Relaxed point defects in Ca4P2O9 (P21)

Each is one defect in a periodic cell, named by the atoms that it adds and removes. Nearby atoms may have rearranged, and its site needn't be the most stable one. Unless it was free, the lattice is the bulk crystal's, which may come from another functional.

F in place of one O atom (Ca32FO71P16, charge +1), loosely relaxed in r2SCAN:
120
Lattice="6.8549 0 9.4341 7.1427 0 -9.4276 0 11.9442 0" pbc="T T T"
Ca 6.895 3.247 -8.409
O 7.702 6.598 -7.015
O 6.812 9.522 -6.63
P 8.764 5.655 -6.443
Ca 7.168 0.024 -6.025
O 6.427 2.341 -5.907
P 5.056 3.056 -5.893
Ca 8.683 2.781 -4.963
O 8.508 5.166 -5.009
O 5.483 6.657 -4.831
O 9.468 9.695 -4.837
O 8.679 0.668 -4.614
O 4.763 3.728 -4.561
Ca 5.525 8.764 -4.453
O 5.592 11.169 -4.495
Ca 3.662 5.772 -3.925
Ca 10.645 5.763 -3.897
O 7.775 8.279 -3.571
P 9.131 9.009 -3.516
Ca 6.963 5.941 -3.425
O 3.241 8.025 -3.251
O 10.288 8.023 -3.189
O 11.1 0.464 -2.971
P 5.4 11.587 -3.027
O 4.105 0.442 -2.914
O 7.337 3.553 -2.779
O 2.727 2.971 -2.719
O 9.72 2.98 -2.687
O 6.492 0.541 -2.464
Ca 8.854 0.443 -2.397
Ca 1.857 0.463 -2.419
Ca 5.136 2.746 -2.388
Ca 12.132 2.744 -2.384
O 2.097 10.002 -2.318
O 9.074 10.016 -2.34
O 1.929 5.35 -2.152
O 5.33 10.275 -2.195
O 8.927 5.359 -2.141
O 12.287 10.313 -2.138
P 1.651 3.821 -2.042
P 8.641 3.836 -2.016
O 4.989 5.123 -2.009
O 12.006 5.115 -2.014
O 12.898 7.341 -1.474
O 5.852 7.375 -1.523
Ca 3.842 8.735 -1.075
Ca 7.261 9.252 -0.986
P 5.304 6.082 -0.854
Ca 10.743 8.688 -0.932
P 12.342 6.039 -0.837
O 1.607 3.525 -0.529
O 8.571 3.532 -0.513
O 5.139 2.305 -0.153
Ca 5.273 0.116 -0.131
Ca 12.265 0.11 -0.118
O 12.147 2.299 -0.146
O 0.596 11.359 -0.082
O 7.585 11.44 -0.072
O 2.89 0.414 -0.013
O 9.896 0.437 -0.002
O 11.109 6.394 0.015
O 4.042 6.475 -0.045
O 13.42 5.438 0.077
O 6.348 5.508 0.107
Ca 1.725 5.948 0.093
Ca 8.716 6.062 0.124
F 1.836 8.27 0.14
O 8.85 8.258 0.167
O 12.443 9.429 0.541
O 5.372 9.514 0.486
P 1.658 0.037 0.832
P 8.66 0.085 0.85
Ca 3.248 2.699 0.969
Ca 10.243 2.739 0.97
Ca 6.742 3.272 1.016
O 1.096 1.328 1.483
O 8.131 1.383 1.516
P 5.331 9.814 1.995
P 12.363 9.796 2.032
O 2.007 11.041 1.998
O 8.994 11.077 2.008
O 8.699 4.346 2.146
O 1.726 4.416 2.058
O 5.061 11.336 2.128
O 12.087 11.321 2.112
O 4.924 4.068 2.365
O 11.931 4.067 2.362
Ca 5.172 6.427 2.4
Ca 12.155 6.423 2.399
Ca 8.854 8.714 2.401
O 7.535 6.54 2.465
Ca 1.868 8.725 2.52
O 4.244 8.962 2.662
O 11.271 8.977 2.728
O 6.636 9.503 2.735
P 8.616 5.621 3.023
O 9.914 6.427 2.982
O 2.915 6.471 2.991
O 3.715 2.08 3.225
O 10.757 2.06 3.224
Ca 7.038 11.915 3.415
O 6.243 2.314 3.536
P 4.889 3.055 3.543
Ca 10.342 11.73 3.868
Ca 3.359 11.769 3.889
Ca 8.535 2.773 4.391
O 8.387 5.162 4.475
O 5.317 6.651 4.608
O 9.177 9.715 4.58
O 8.546 0.675 4.811
O 4.596 3.73 4.875
Ca 5.269 8.753 4.98
O 5.472 11.132 4.96
P 8.932 9.019 5.903
Ca 6.809 5.943 6.005
O 7.557 8.313 5.965
P 5.246 11.593 6.41
O 7.192 3.534 6.659
O 6.339 0.544 6.98
Ca 7.023 9.271 8.325

F in place of one O atom (Ca32FO71P16, charge -1), loosely relaxed in r2SCAN:
120
Lattice="6.8549 0 9.4341 7.1427 0 -9.4276 0 11.9442 0" pbc="T T T"
Ca 6.889 3.251 -8.373
O 8.717 4.248 -7.144
O 7.598 6.52 -6.866
O 6.815 9.524 -6.647
P 8.777 5.641 -6.47
Ca 7.162 0.036 -6.019
O 6.272 2.234 -5.911
P 4.925 2.967 -5.921
Ca 8.733 2.879 -4.955
O 8.855 5.413 -4.962
O 9.527 9.66 -4.863
O 5.389 6.644 -4.83
O 8.695 0.713 -4.653
O 4.454 3.624 -4.628
O 5.605 11.127 -4.48
Ca 5.445 8.744 -4.441
F 6.98 3.763 -3.877
Ca 3.68 5.738 -3.794
Ca 10.649 5.698 -3.618
O 7.736 8.357 -3.605
Ca 7.046 6.003 -3.541
P 9.118 9.029 -3.538
O 3.236 8.037 -3.223
O 10.23 8.007 -3.147
O 4.11 0.49 -2.988
O 11.11 0.486 -2.988
P 5.394 11.615 -3.036
O 9.492 2.915 -2.555
O 2.704 2.974 -2.619
O 6.497 0.587 -2.511
Ca 1.87 0.501 -2.415
Ca 8.854 0.515 -2.433
Ca 12.104 2.726 -2.352
Ca 5.339 2.801 -2.436
O 2.073 10.061 -2.395
O 9.077 10.061 -2.383
O 8.712 5.285 -2.101
O 1.941 5.369 -2.095
O 12.272 10.331 -2.135
O 5.304 10.358 -2.132
P 1.638 3.85 -1.958
O 5.145 5.101 -2.034
O 12.031 5.068 -1.888
P 8.43 3.742 -1.704
O 5.938 7.375 -1.573
Ca 3.763 8.724 -0.992
Ca 7.252 9.25 -1.04
P 5.412 6.09 -0.887
Ca 10.743 8.742 -0.941
P 12.383 6.07 -0.781
O 1.593 3.57 -0.444
O 12.212 2.229 -0.155
O 5.157 2.31 -0.166
O 8.948 3.795 -0.206
Ca 5.28 0.123 -0.132
Ca 12.294 0.058 -0.126
O 4.126 6.452 -0.128
O 0.607 11.407 -0.093
O 7.578 11.398 -0.109
O 2.903 0.441 -0.002
O 9.892 0.387 -0.014
O 11.146 6.51 0.019
O 6.426 5.545 0.124
Ca 1.802 6.119 0.136
Ca 8.794 6.113 0.147
O 1.855 8.313 0.119
O 13.426 5.499 0.181
O 8.855 8.327 0.155
O 5.421 9.464 0.506
O 12.438 9.463 0.525
P 1.664 0.069 0.836
P 8.638 0.051 0.821
Ca 6.814 3.31 0.945
Ca 10.325 2.616 0.978
Ca 3.276 2.725 0.96
O 8.075 1.351 1.445
O 1.107 1.354 1.492
P 5.363 9.79 2.006
P 12.366 9.792 2.026
O 2.007 11.074 2.002
O 8.964 11.074 2.007
O 5.077 11.313 2.115
O 12.071 11.313 2.122
O 4.982 4.04 2.411
O 11.851 4.001 2.352
O 8.541 4.234 2.387
O 2.852 6.404 2.427
Ca 5.144 6.39 2.405
Ca 12.118 6.373 2.406
Ca 1.865 8.724 2.353
Ca 8.846 8.7 2.385
O 7.458 6.527 2.548
O 4.279 8.939 2.682
O 11.276 8.955 2.704
O 9.851 6.379 2.768
O 6.661 9.512 2.768
P 8.561 5.612 3.068
O 3.773 2.024 3.169
O 10.651 1.956 3.151
Ca 7.027 0.027 3.426
P 4.898 3.017 3.578
O 6.253 2.302 3.681
Ca 10.333 11.703 3.882
Ca 3.352 11.758 3.872
Ca 8.654 2.832 4.454
O 9.241 9.677 4.541
O 8.466 5.321 4.579
O 5.204 6.609 4.654
O 8.553 0.697 4.813
O 4.476 3.664 4.9
Ca 5.209 8.735 4.98
O 5.462 11.118 4.953
O 7.563 8.322 5.898
P 8.936 9.028 5.882
Ca 6.818 5.998 6.033
P 5.248 11.596 6.399
O 7.169 3.589 6.746
O 6.348 0.547 6.952
O 5.805 7.314 7.913
Ca 7.109 9.248 8.375

F in place of one O atom (Ca32FO71P16, atomic moments summing to 0.3 μB), relaxed in r2SCAN:
120
Lattice="6.8549 0 9.4341 7.1427 0 -9.4276 0 11.9442 0" pbc="T T T"
Ca 6.884 3.275 -8.405
O 8.225 1.386 -7.91
O 7.714 6.6 -6.984
Ca 9.02 8.754 -6.838
O 6.801 9.533 -6.603
P 8.769 5.657 -6.408
Ca 7.167 0.03 -5.992
O 6.404 2.354 -5.855
P 5.038 3.075 -5.874
Ca 8.694 2.798 -4.976
O 8.503 5.166 -4.975
O 5.502 6.656 -4.826
O 9.438 9.757 -4.781
O 8.682 0.696 -4.594
O 4.708 3.743 -4.547
O 5.591 11.158 -4.47
Ca 5.496 8.769 -4.432
Ca 3.66 5.82 -3.919
Ca 10.671 5.774 -3.887
O 7.759 8.303 -3.53
P 9.117 9.032 -3.481
Ca 6.971 5.958 -3.402
O 3.295 8.122 -3.374
O 10.274 8.038 -3.187
O 11.096 0.461 -2.966
P 5.397 11.586 -3.005
O 4.103 0.442 -2.903
O 7.338 3.556 -2.764
O 2.71 2.82 -2.665
O 9.726 2.983 -2.685
O 6.491 0.553 -2.462
Ca 1.848 0.456 -2.416
Ca 8.85 0.452 -2.387
Ca 5.131 2.735 -2.384
Ca 12.138 2.748 -2.382
O 2.04 10.049 -2.412
O 9.071 10.024 -2.29
O 2.019 5.231 -2.194
O 8.937 5.358 -2.126
O 5.324 10.294 -2.147
O 12.302 10.332 -2.113
P 1.659 3.74 -2.046
P 8.647 3.836 -2.01
O 4.997 5.112 -2.002
O 12.018 5.109 -2.002
O 5.847 7.357 -1.504
O 12.806 7.38 -1.509
F 1.708 7.644 -1.153
Ca 3.748 8.687 -1.063
Ca 7.231 9.242 -0.967
Ca 10.752 8.703 -0.931
P 5.326 6.055 -0.837
P 12.333 6.063 -0.842
O 1.568 3.484 -0.524
O 8.582 3.518 -0.509
Ca 5.234 0.091 -0.117
Ca 12.269 0.114 -0.104
O 5.141 2.295 -0.144
O 12.14 2.311 -0.137
O 7.567 11.448 -0.058
O 2.882 0.442 0.047
O 9.885 0.449 -0.013
O 4.09 6.408 0.021
O 11.103 6.381 0.032
O 0.582 11.42 -0.049
O 6.405 5.473 0.083
O 13.435 5.492 0.063
Ca 1.775 5.887 0.071
Ca 8.731 6.065 0.137
O 8.849 8.26 0.17
O 5.367 9.462 0.53
O 12.439 9.459 0.554
P 8.655 0.093 0.848
P 1.639 0.081 0.882
Ca 3.241 2.705 0.97
Ca 10.241 2.747 0.979
Ca 6.747 3.268 1.02
O 8.136 1.39 1.523
P 5.334 9.803 2.027
P 12.361 9.806 2.048
O 9.007 11.087 2
O 1.728 4.406 2.105
O 1.961 11.116 2.08
O 5.06 11.328 2.137
O 12.076 11.33 2.136
O 8.701 4.351 2.152
O 4.927 4.069 2.368
O 11.939 4.087 2.383
Ca 5.172 6.433 2.431
Ca 12.17 6.45 2.403
Ca 8.859 8.719 2.402
O 7.537 6.544 2.461
O 11.274 8.961 2.722
O 4.272 8.97 2.758
O 6.657 9.518 2.753
P 8.616 5.629 3.028
O 9.916 6.432 2.983
O 2.93 6.456 3.05
O 3.718 2.075 3.214
O 10.744 2.081 3.22
Ca 7.051 11.895 3.425
O 6.243 2.312 3.537
P 4.888 3.052 3.54
Ca 3.364 11.773 3.917
Ca 10.352 11.766 3.879
Ca 8.513 2.788 4.409
O 8.388 5.177 4.48
O 9.194 9.805 4.504
O 5.356 6.637 4.644
O 8.541 0.694 4.808
O 4.579 3.717 4.872
Ca 5.325 8.754 5.012
O 5.486 11.14 4.978
O 7.595 8.323 5.766
P 8.94 9.073 5.812
Ca 6.888 6.016 6.069
P 5.253 11.601 6.427
O 7.2 3.501 6.637
O 6.331 0.575 6.991
Ca 7.076 9.263 8.389

F in place of one O atom (Ca32FO71P16, charge +1), relaxed in HSE06:
120
Lattice="6.8549 0 9.4341 7.1427 0 -9.4276 0 11.9442 0" pbc="T T T"
Ca 6.889 3.262 -8.444
O 7.65 6.5 -6.952
O 6.781 9.53 -6.688
P 8.724 5.588 -6.387
Ca 7.167 11.916 -6
O 6.463 2.31 -5.923
P 5.121 3.056 -5.852
Ca 8.821 2.725 -5.24
O 8.467 5.097 -4.947
O 9.378 9.692 -4.879
O 5.397 6.703 -4.831
O 8.718 0.681 -4.655
O 4.927 3.741 -4.511
Ca 5.331 8.808 -4.473
O 5.567 11.177 -4.465
Ca 10.66 5.792 -3.945
Ca 3.672 5.748 -3.842
O 7.699 8.316 -3.573
P 9.07 9.014 -3.559
Ca 6.942 6.108 -3.482
O 3.251 8.013 -3.182
O 10.209 8.014 -3.233
P 5.39 11.638 -3.01
O 4.095 0.495 -2.913
O 11.105 0.488 -2.9
O 2.706 3.046 -2.751
O 9.616 2.984 -2.767
Ca 8.849 0.399 -2.461
O 6.487 0.627 -2.515
F 7.295 3.543 -2.532
Ca 4.994 2.705 -2.36
Ca 12.163 2.744 -2.383
O 2.063 10.014 -2.353
O 9.048 10.019 -2.382
O 12.31 10.328 -2.154
O 1.917 5.378 -2.116
O 8.864 5.358 -2.14
O 5.326 10.378 -2.122
P 1.627 3.862 -2.036
O 5.065 5.095 -2.023
O 11.945 5.109 -2.023
P 8.755 3.87 -1.93
O 5.896 7.334 -1.495
O 12.872 7.336 -1.533
Ca 10.734 8.712 -0.985
Ca 7.235 9.255 -1.001
P 12.321 6.051 -0.871
Ca 3.744 8.68 -0.943
P 5.379 6.03 -0.845
O 1.587 3.497 -0.551
O 8.685 3.521 -0.477
O 5.155 2.297 -0.158
O 12.126 2.306 -0.151
Ca 5.257 0.098 -0.109
Ca 12.245 0.111 -0.133
O 0.575 11.462 -0.08
O 7.573 11.45 -0.082
O 2.888 0.44 -0.016
O 9.88 0.44 0.005
O 13.39 5.446 0.041
O 4.138 6.355 0.003
O 11.096 6.424 -0.021
O 6.46 5.427 0.051
Ca 1.718 6.07 0.121
Ca 8.741 6.146 0.19
O 1.85 8.246 0.16
O 8.846 8.298 0.153
O 5.412 9.45 0.531
O 12.384 9.502 0.502
P 1.655 0.092 0.835
P 8.641 0.093 0.841
Ca 3.257 2.724 0.925
Ca 6.745 3.265 1.034
Ca 10.287 2.703 1.06
O 1.153 1.39 1.515
O 8.119 1.391 1.503
P 5.352 9.789 2.023
P 12.334 9.824 1.998
O 1.985 11.076 1.981
O 8.962 11.098 2.009
O 1.706 4.33 2.148
O 5.081 11.311 2.116
O 12.063 11.345 2.117
O 8.66 4.293 2.198
O 4.927 4.053 2.364
O 11.96 4.061 2.402
Ca 5.13 6.414 2.426
Ca 12.136 6.424 2.4
Ca 1.838 8.716 2.383
Ca 8.857 8.743 2.386
O 7.48 6.488 2.475
O 4.261 8.964 2.706
O 11.251 8.988 2.678
O 9.87 6.428 2.802
O 6.647 9.507 2.79
P 8.601 5.61 3.006
O 2.876 6.394 3.044
O 3.766 2.02 3.149
O 10.782 2.099 3.32
Ca 7.014 11.942 3.428
P 4.887 3.029 3.522
O 6.254 2.332 3.559
Ca 3.346 11.689 3.834
Ca 10.33 11.767 3.874
Ca 8.5 2.797 4.428
O 8.468 5.221 4.485
O 5.32 6.661 4.619
O 9.327 9.682 4.592
O 8.534 0.691 4.803
O 4.511 3.678 4.843
Ca 5.339 8.771 4.988
O 5.421 11.166 4.956
O 7.602 8.306 5.858
P 8.967 9.009 5.906
Ca 6.847 6.008 5.998
P 5.24 11.609 6.415
O 7.177 3.595 6.647
O 6.344 0.571 6.94
Ca 8.686 0.413 7.004
Ca 7.097 9.241 8.446

F in place of one O atom (Ca32FO71P16, atomic moments summing to 0.6 μB), relaxed in HSE06:
120
Lattice="6.8549 0 9.4341 7.1427 0 -9.4276 0 11.9442 0" pbc="T T T"
Ca 6.889 3.268 -8.413
O 8.735 4.259 -7.18
O 7.595 6.497 -6.89
O 6.799 9.523 -6.661
P 8.762 5.626 -6.462
Ca 7.15 0.023 -6.014
O 6.336 2.3 -5.876
P 4.972 2.998 -5.909
Ca 8.63 2.839 -5.008
O 8.777 5.333 -4.96
O 9.484 9.669 -4.87
O 5.403 6.649 -4.825
O 8.683 0.705 -4.652
O 4.528 3.668 -4.621
Ca 5.46 8.757 -4.474
O 5.592 11.146 -4.465
Ca 10.692 5.74 -3.751
Ca 3.691 5.764 -3.784
F 7.06 3.656 -3.552
O 7.737 8.315 -3.622
P 9.106 9.007 -3.557
Ca 7.023 5.996 -3.533
O 3.25 8.045 -3.221
O 10.229 8.002 -3.184
O 4.109 0.492 -2.952
O 11.107 0.485 -2.956
P 5.395 11.623 -3.018
O 9.526 2.894 -2.56
O 2.724 2.998 -2.63
Ca 8.848 0.429 -2.458
O 6.491 0.602 -2.503
Ca 1.855 0.456 -2.431
Ca 12.171 2.72 -2.358
Ca 5.154 2.759 -2.431
O 2.07 10.047 -2.385
O 9.052 10.022 -2.392
O 8.813 5.316 -2.103
O 1.946 5.376 -2.09
O 12.284 10.338 -2.135
O 5.315 10.368 -2.123
P 1.65 3.861 -1.971
O 5.14 5.088 -2.02
O 12.004 5.078 -1.94
P 8.615 3.824 -1.764
O 5.959 7.344 -1.546
Ca 3.758 8.711 -0.979
Ca 10.74 8.72 -0.961
Ca 7.247 9.247 -1.011
P 5.422 6.065 -0.871
P 12.362 6.064 -0.822
O 1.594 3.559 -0.47
O 5.177 2.321 -0.16
O 12.177 2.251 -0.154
O 8.825 3.714 -0.246
Ca 5.279 0.13 -0.116
Ca 12.28 0.074 -0.123
O 4.152 6.432 -0.094
O 0.6 11.42 -0.099
O 7.582 11.408 -0.108
O 9.88 0.414 -0.003
O 2.89 0.456 0.001
O 11.126 6.471 -0.01
O 6.447 5.488 0.107
O 13.415 5.488 0.119
Ca 1.795 6.114 0.144
O 1.858 8.293 0.123
Ca 8.778 6.138 0.214
O 8.856 8.312 0.159
O 5.416 9.472 0.513
O 12.416 9.468 0.521
P 1.65 0.082 0.832
P 8.631 0.066 0.824
Ca 10.312 2.631 1.008
Ca 3.264 2.718 0.962
Ca 6.758 3.29 1.069
O 1.092 1.363 1.488
O 8.068 1.356 1.457
P 5.359 9.797 2.008
P 12.353 9.799 2.016
O 1.99 11.085 1.991
O 8.961 11.087 2.001
O 5.078 11.317 2.117
O 12.071 11.318 2.116
Ca 1.859 8.732 2.348
O 11.877 4.008 2.351
O 4.922 4.053 2.42
O 8.578 4.234 2.372
Ca 5.137 6.401 2.411
Ca 12.119 6.373 2.41
Ca 8.85 8.732 2.383
O 2.852 6.412 2.534
O 7.461 6.492 2.526
O 9.847 6.389 2.714
O 4.278 8.949 2.681
O 11.269 8.967 2.7
O 6.654 9.514 2.769
P 8.581 5.61 3.055
O 3.747 2.03 3.186
O 10.72 1.971 3.172
Ca 7.019 0.03 3.439
O 6.239 2.322 3.616
P 4.872 3.021 3.574
Ca 10.325 11.719 3.878
Ca 3.333 11.755 3.863
Ca 8.623 2.836 4.465
O 8.505 5.328 4.562
O 5.262 6.633 4.635
O 9.247 9.688 4.554
O 8.553 0.713 4.805
O 4.5 3.659 4.907
Ca 5.263 8.754 4.962
O 5.445 11.136 4.959
O 7.583 8.318 5.891
P 8.949 9.027 5.886
Ca 6.853 6.022 6.018
P 5.241 11.6 6.407
O 7.204 3.589 6.705
O 6.345 0.555 6.943
O 5.764 7.324 7.894
Ca 7.105 9.24 8.402

F in place of one O atom (Ca32FO71P16, charge -1), relaxed in HSE06:
120
Lattice="6.8549 0 9.4341 7.1427 0 -9.4276 0 11.9442 0" pbc="T T T"
Ca 6.894 3.255 -8.384
O 8.72 4.25 -7.141
O 7.599 6.512 -6.862
O 6.812 9.527 -6.659
P 8.78 5.639 -6.473
Ca 7.156 0.048 -6.007
O 6.259 2.228 -5.915
P 4.921 2.964 -5.924
O 8.863 5.407 -4.97
Ca 8.729 2.882 -4.935
O 9.522 9.659 -4.857
O 5.39 6.648 -4.82
O 8.699 0.726 -4.658
O 4.452 3.619 -4.635
Ca 5.45 8.745 -4.453
O 5.596 11.131 -4.474
F 6.981 3.754 -3.872
Ca 3.688 5.74 -3.789
Ca 10.644 5.703 -3.623
Ca 7.057 5.988 -3.552
O 7.737 8.35 -3.612
P 9.113 9.024 -3.537
O 3.231 8.037 -3.222
O 10.218 8.007 -3.141
O 4.117 0.491 -2.972
O 11.118 0.484 -2.971
P 5.394 11.616 -3.031
O 2.704 2.983 -2.617
Ca 8.857 0.5 -2.452
O 6.501 0.582 -2.516
O 9.5 2.908 -2.541
Ca 1.872 0.479 -2.437
Ca 5.348 2.809 -2.435
O 2.063 10.052 -2.401
O 9.063 10.054 -2.388
Ca 12.106 2.73 -2.343
O 8.711 5.267 -2.103
O 1.937 5.369 -2.092
O 12.277 10.334 -2.132
O 5.306 10.363 -2.132
P 1.64 3.854 -1.957
O 5.155 5.108 -2.026
O 12.034 5.08 -1.889
P 8.431 3.733 -1.708
O 5.939 7.381 -1.565
Ca 3.757 8.72 -0.991
Ca 7.251 9.25 -1.019
P 5.418 6.099 -0.884
Ca 10.739 8.74 -0.939
P 12.391 6.077 -0.783
O 1.603 3.577 -0.447
O 12.208 2.23 -0.152
O 5.166 2.312 -0.167
O 8.949 3.788 -0.214
Ca 5.281 0.134 -0.125
Ca 12.296 0.064 -0.12
O 4.134 6.456 -0.13
O 0.608 11.408 -0.087
O 7.575 11.396 -0.106
O 2.898 0.438 -0.003
O 9.884 0.383 -0.011
O 11.155 6.511 0.013
O 6.428 5.55 0.123
Ca 1.804 6.126 0.131
Ca 8.802 6.102 0.137
O 1.857 8.311 0.118
O 13.427 5.499 0.175
O 8.858 8.313 0.152
O 5.408 9.474 0.507
O 12.427 9.472 0.526
P 1.662 0.074 0.835
P 8.629 0.056 0.818
Ca 6.818 3.315 0.937
Ca 10.321 2.62 0.971
Ca 3.284 2.718 0.955
O 8.066 1.352 1.434
O 1.109 1.357 1.485
P 5.36 9.796 2.003
P 12.364 9.799 2.022
O 2.005 11.082 1.998
O 8.957 11.084 2.002
O 5.08 11.316 2.115
O 12.075 11.316 2.12
Ca 1.864 8.731 2.343
O 4.99 4.028 2.418
O 11.856 3.994 2.353
O 8.522 4.241 2.395
O 2.849 6.401 2.425
Ca 5.139 6.368 2.437
Ca 12.115 6.352 2.428
Ca 8.844 8.707 2.375
O 7.451 6.526 2.562
O 9.841 6.373 2.747
O 4.282 8.948 2.68
O 11.278 8.965 2.701
O 6.658 9.512 2.757
O 10.649 1.962 3.139
P 8.557 5.614 3.071
O 3.775 2.022 3.168
Ca 7.023 0.031 3.439
P 4.899 3.007 3.58
O 6.248 2.292 3.688
Ca 10.326 11.713 3.873
Ca 3.342 11.762 3.87
Ca 8.645 2.831 4.458
O 9.241 9.675 4.543
O 8.479 5.328 4.581
O 5.202 6.612 4.672
O 8.558 0.7 4.805
O 4.479 3.658 4.896
Ca 5.212 8.735 4.97
O 5.455 11.119 4.961
O 7.566 8.32 5.885
P 8.935 9.023 5.878
Ca 6.828 6.007 6.027
P 5.25 11.594 6.406
O 7.177 3.586 6.747
O 6.355 0.538 6.949
O 5.811 7.319 7.918
Ca 7.109 9.248 8.392

In in place of one Ca atom (Ca31InO72P16, charge +1), loosely relaxed in r2SCAN:
120
Lattice="6.8549 0 9.4341 7.1427 0 -9.4276 0 11.9442 0" pbc="T T T"
Ca 6.891 3.281 -8.461
O 8.093 1.287 -7.845
P 5.567 9.895 -7.342
Ca 5.312 6.374 -7.011
O 7.665 6.54 -6.957
O 6.879 9.629 -6.585
P 8.751 5.615 -6.415
In 7.124 0.068 -6.012
P 5.034 3.01 -5.866
O 6.383 2.231 -5.831
Ca 8.697 2.805 -5.012
O 8.54 5.161 -4.959
O 5.465 6.667 -4.812
O 9.466 9.674 -4.848
O 8.565 0.607 -4.713
O 4.762 3.716 -4.553
O 5.684 11.215 -4.519
Ca 5.477 8.764 -4.363
Ca 3.652 5.774 -3.886
Ca 10.651 5.768 -3.879
O 7.763 8.282 -3.547
P 9.123 9.007 -3.523
Ca 6.972 5.953 -3.417
O 3.249 8.044 -3.237
O 10.277 8.023 -3.173
O 11.04 0.442 -3.087
O 4.102 0.431 -2.99
P 5.423 11.613 -3.039
O 7.325 3.546 -2.8
O 9.692 2.93 -2.742
O 2.726 2.964 -2.713
O 6.486 0.586 -2.453
Ca 8.839 0.425 -2.37
Ca 5.132 2.755 -2.383
Ca 12.126 2.756 -2.403
O 2.071 10.04 -2.355
O 9.064 10.034 -2.358
O 5.348 10.295 -2.235
O 1.937 5.335 -2.124
O 8.945 5.316 -2.134
O 12.254 10.357 -2.111
P 1.649 3.812 -2.027
P 8.634 3.799 -2.038
O 5.003 5.11 -2.011
O 12.007 5.12 -2.003
O 5.877 7.349 -1.512
O 12.854 7.369 -1.476
Ca 3.741 8.69 -0.979
Ca 7.249 9.235 -0.996
Ca 10.763 8.723 -0.934
P 5.346 6.05 -0.847
P 12.337 6.057 -0.831
O 1.59 3.469 -0.527
O 8.58 3.453 -0.545
O 5.152 2.297 -0.151
O 12.13 2.316 -0.169
Ca 5.26 0.109 -0.113
Ca 12.305 0.133 -0.141
O 0.612 11.414 -0.122
O 7.596 11.438 -0.072
O 9.911 0.432 -0.025
O 4.112 6.407 0.006
O 11.108 6.395 0.035
O 2.858 0.52 0.084
O 6.422 5.456 0.069
O 13.422 5.464 0.078
Ca 1.741 6.073 0.117
Ca 8.739 6.07 0.11
O 1.847 8.269 0.154
O 8.865 8.271 0.159
O 5.374 9.532 0.481
O 12.42 9.555 0.602
P 8.681 0.081 0.841
P 1.616 0.064 0.865
Ca 10.244 2.734 0.972
Ca 3.277 2.764 0.965
Ca 6.766 3.264 1.011
O 8.149 1.373 1.514
P 5.349 9.812 1.994
O 1.963 11.063 2.026
O 9.049 11.083 1.997
O 1.676 4.33 2.145
O 8.72 4.366 2.123
O 5.049 11.333 2.136
O 12.259 11.472 2.187
O 4.919 4.036 2.359
O 11.981 4.012 2.388
Ca 5.164 6.411 2.408
Ca 1.894 8.692 2.398
Ca 8.872 8.721 2.392
O 7.532 6.546 2.467
O 4.291 8.944 2.684
O 6.678 9.539 2.703
O 11.304 9.158 2.82
O 2.906 6.416 2.942
P 8.626 5.636 3.011
O 9.919 6.453 2.96
O 3.694 2.058 3.239
O 10.716 2.051 3.241
Ca 7.036 11.906 3.411
O 6.231 2.289 3.544
P 4.879 3.032 3.544
Ca 3.37 11.703 3.868
Ca 10.323 11.724 3.92
Ca 8.509 2.779 4.425
O 8.41 5.168 4.464
O 5.318 6.639 4.618
O 9.19 9.706 4.566
O 8.522 0.672 4.824
O 4.585 3.722 4.866
Ca 5.286 8.738 5.019
O 5.49 11.105 4.96
O 7.571 8.295 5.937
P 8.931 9.026 5.9
Ca 6.831 5.952 6.013
P 5.211 11.597 6.391
O 7.195 3.539 6.652
Ca 8.677 0.459 7.026
O 6.265 0.596 6.967
Ca 7.098 9.235 8.414
